Relaxed crystal structures

Tl2PtAs2S6 (P-3), relaxed in rev-vdW-DF2:
{"group": "P-3", "cell": {"a": 6.51, "c": 7.147}, "sites": [["Tl", "2d", "1/3", "2/3", 0.3985], ["Pt", "1a", 0, 0, 0], ["As", "2d", "1/3", "2/3", 0.9527], ["S", "6g", 0.1082, 0.3247, 0.7875]]}

Tl2SnAs2S6 (P-3), relaxed in rev-vdW-DF2:
{"group": "P-3", "cell": {"a": 6.721, "c": 7.215}, "sites": [["Tl", "2d", "1/3", "2/3", 0.3881], ["Sn", "1a", 0, 0, 0], ["As", "2d", "1/3", "2/3", 0.9287], ["S", "6g", 0.1123, 0.3353, 0.7689]]}

Tl2SnAs2Se6 (P-3), relaxed in rev-vdW-DF2:
{"group": "P-3", "cell": {"a": 7.058, "c": 7.345}, "sites": [["Tl", "2d", "1/3", "2/3", 0.3875], ["Sn", "1a", 0, 0, 0], ["As", "2d", "1/3", "2/3", 0.929], ["Se", "6g", 0.1002, 0.3331, 0.7601]]}

Tl2GeAs2S6 (P-3), relaxed in rev-vdW-DF2:
{"group": "P-3", "cell": {"a": 6.55, "c": 7.167}, "sites": [["Tl", "2d", "1/3", "2/3", 0.3945], ["Ge", "1a", 0, 0, 0], ["As", "2d", "1/3", "2/3", 0.9411], ["S", "6g", 0.1086, 0.3251, 0.7811]]}

CdIn2I8 (P-3), relaxed in rev-vdW-DF2:
{"group": "P-3", "cell": {"a": 7.418, "c": 10.519}, "sites": [["Cd", "1a", 0, 0, 0], ["In", "2d", "1/3", "2/3", 0.2576], ["I", "2d", "1/3", "2/3", 0.5127], ["I", "6g", -0.0264, 0.3165, 0.1655]]}

Tl2CdBr8 (P-3), relaxed in rev-vdW-DF2:
{"group": "P-3", "cell": {"a": 6.895, "c": 9.811}, "sites": [["Cd", "1a", 0, 0, 0], ["Tl", "2d", "1/3", "2/3", 0.2651], ["Br", "2d", "1/3", "2/3", 0.5247], ["Br", "6g", -0.0333, 0.3136, 0.1625]]}

CdGa2I8 (P-3), relaxed in rev-vdW-DF2:
{"group": "P-3", "cell": {"a": 7.255, "c": 10.34}, "sites": [["Cd", "1a", 0, 0, 0], ["Ga", "2d", "1/3", "2/3", 0.256], ["I", "2d", "1/3", "2/3", 0.4987], ["I", "6g", -0.0135, 0.3296, 0.1705]]}

CdGa2I2Br6 (P-3), relaxed in rev-vdW-DF2:
{"group": "P-3", "cell": {"a": 6.785, "c": 9.894}, "sites": [["Cd", "1a", 0, 0, 0], ["Ga", "2d", "1/3", "2/3", 0.2497], ["I", "2d", "1/3", "2/3", 0.501], ["Br", "6g", -0.0048, 0.3377, 0.1622]]}

Tl2SnP2S6 (P-3), relaxed in rev-vdW-DF2:
{"group": "P-3", "cell": {"a": 6.62, "c": 7.1}, "sites": [["Tl", "2d", "1/3", "2/3", 0.3501], ["Sn", "1a", 0, 0, 0], ["P", "2d", "1/3", "2/3", 0.9004], ["S", "6g", 0.1557, 0.3406, 0.7582]]}

CdGa2I2Br6 (P-3), relaxed in r2SCAN:
{"group": "P-3", "cell": {"a": 6.676, "c": 12.516}, "sites": [["Cd", "1a", 0, 0, 0], ["Ga", "2d", "1/3", "2/3", 0.2003], ["I", "2d", "1/3", "2/3", 0.3979], ["Br", "6g", -0.0039, 0.3367, 0.1314]]}
